Relaxed surfaces of HgCuAlTe3 (C222)

Miller indices refer to the conventional cell with roughly a = 18.5 Å, b = 6.2 Å, c = 6.2 Å. A slab's termination, or an adsorbate's site, needn't be the most stable one. Unless it was free, the lattice is the bulk crystal's, which may come from another functional.

A (100) slab (4 Al, 4 Cu, 4 Hg and 12 Te atoms), relaxed in r2SCAN+rVV10 with the first 14 atoms held:
24
Lattice="6.13 0 0 0 6.1585 0 0 0 32.9472" pbc="T T F"
Te 1.533 1.497 11.802
Te 4.598 4.662 11.802
Cu 3.065 0 13.228
Al 0 3.079 13.29
Te 4.561 1.491 14.69
Te 1.569 4.667 14.69
Hg 0 0 16.474
Hg 3.065 3.079 16.474
Te 1.569 1.491 18.257
Te 4.561 4.667 18.257
Cu 3.065 0 19.719
Al 0 3.079 19.658
Te 4.598 1.497 21.145
Te 1.533 4.662 21.145
Hg 0 3.079 8.553
Te 4.282 1.256 8.808
Te 1.848 4.902 8.808
Cu 0 0 10.261
Al 3.065 3.079 10.336
Al 3.065 3.079 22.61
Cu 0 0 22.676
Te 1.258 1.836 24.133
Te 4.872 4.322 24.133
Hg 3.065 0 24.486

A (100) slab (4 Al, 4 Cu, 4 Hg and 12 Te atoms), relaxed in r2SCAN+rVV10 with the first 12 atoms held:
24
Lattice="6.13 0 0 0 6.1585 0 0 0 31.1634" pbc="T T F"
Cu 0 0 11.445
Al 3.065 3.079 11.506
Te 1.496 1.491 12.906
Te 4.634 4.667 12.906
Hg 3.065 0 14.69
Hg 0 3.079 14.69
Te 4.634 1.491 16.474
Te 1.496 4.667 16.474
Cu 0 0 17.935
Al 3.065 3.079 17.874
Te 1.533 1.497 19.362
Te 4.598 4.662 19.362
Te 1.044 1.004 7.102
Te 5.086 5.155 7.102
Cu 3.065 0 8.48
Al 0 3.079 8.536
Te 4.529 1.53 10.006
Te 1.601 4.629 10.006
Al 0 3.079 20.825
Cu 3.065 0 20.888
Te 4.324 1.833 22.346
Te 1.806 4.325 22.346
Hg 0 0 22.749
Hg 3.065 3.079 25.739

A (201) slab (4 Al, 4 Cu, 4 Hg and 12 Te atoms), relaxed in r2SCAN+rVV10 with the first 10 atoms held:
24
Lattice="6.13 0 0 -3.065 11.1906 0 0 0 24.0793" pbc="T T F"
Te 4.561 4.468 10.223
Hg 0 6.778 10.486
Te -1.569 9.089 10.75
Al 0 11.132 11.305
Te 1.533 2.054 11.807
Cu 3.065 4.069 12.272
Te 1.569 6.11 12.713
Hg 3.065 8.473 13.057
Te 1.569 10.836 13.401
Cu 0 1.687 13.842
Te 1.041 2.828 7.284
Te 1.318 7.379 8.025
Cu 2.782 1.412 8.151
Hg 2.528 4.984 8.391
Te 4.637 0.256 9.208
Cu 2.616 9.099 9.192
Al 0.009 2.425 9.641
Te 4.643 3.734 14.251
Al -0.032 5.95 14.824
Hg -0.513 10.305 15.13
Te -1.694 7.87 15.499
Al 2.505 3.473 15.679
Te 1.236 1.306 16.128
Te 1.457 5.442 16.877

A (011) slab (10 Al, 10 Cu, 10 Hg and 30 Te atoms), relaxed in r2SCAN+rVV10:
60
Lattice="8.6894 0 0 0 18.6872 0 0 0 23.0687" pbc="T T F"
Te 2.332 4.687 6.828
Te 6.567 11.102 6.864
Te 2.239 11.185 6.899
Te 2.196 16.83 6.965
Te 6.53 16.843 7.138
Te 6.663 4.634 7.164
Cu 4.442 12.17 7.728
Cu 4.422 5.702 7.779
Al 0.027 12.193 7.763
Hg 0.115 18.345 7.788
Hg 4.28 18.356 7.783
Al 0.278 5.652 7.951
Cu 2.059 3.631 9.144
Hg 2.285 9.541 9.171
Hg 6.521 9.533 9.202
Cu 2.241 15.665 9.24
Te 4.174 1.953 9.308
Te 4.403 7.682 9.304
Te 0.068 1.92 9.364
Al 6.471 3.256 9.371
Te 0.09 7.746 9.45
Te 4.316 14.084 9.368
Al 6.522 15.549 9.398
Te 0.107 14.147 9.47
Hg 0.04 0.095 11.534
Hg 4.385 0.192 11.534
Te 2.192 4.777 11.488
Cu 0.04 6.242 11.534
Al 4.385 6.308 11.534
Te 2.167 11.147 11.525
Te 6.603 11.147 11.543
Cu 0.04 12.603 11.534
Al 4.385 12.587 11.534
Te 2.232 17.015 11.456
Te 6.578 4.777 11.581
Te 6.538 17.015 11.612
Te 8.68 7.746 13.619
Te 8.663 14.147 13.598
Te 0.012 1.92 13.705
Al 2.298 3.256 13.698
Te 4.454 14.084 13.7
Al 2.248 15.549 13.671
Te 4.596 1.953 13.761
Te 4.367 7.682 13.765
Cu 6.528 15.665 13.829
Cu 6.711 3.631 13.925
Hg 2.249 9.533 13.867
Hg 6.485 9.541 13.898
Al 8.492 5.652 15.118
Cu 4.348 5.702 15.29
Al 0.054 12.193 15.306
Cu 4.328 12.17 15.34
Hg 8.655 18.345 15.28
Hg 4.49 18.356 15.285
Te 2.107 4.634 15.904
Te 2.24 16.843 15.931
Te 6.574 16.83 16.104
Te 6.438 4.687 16.241
Te 2.203 11.102 16.205
Te 6.531 11.185 16.17
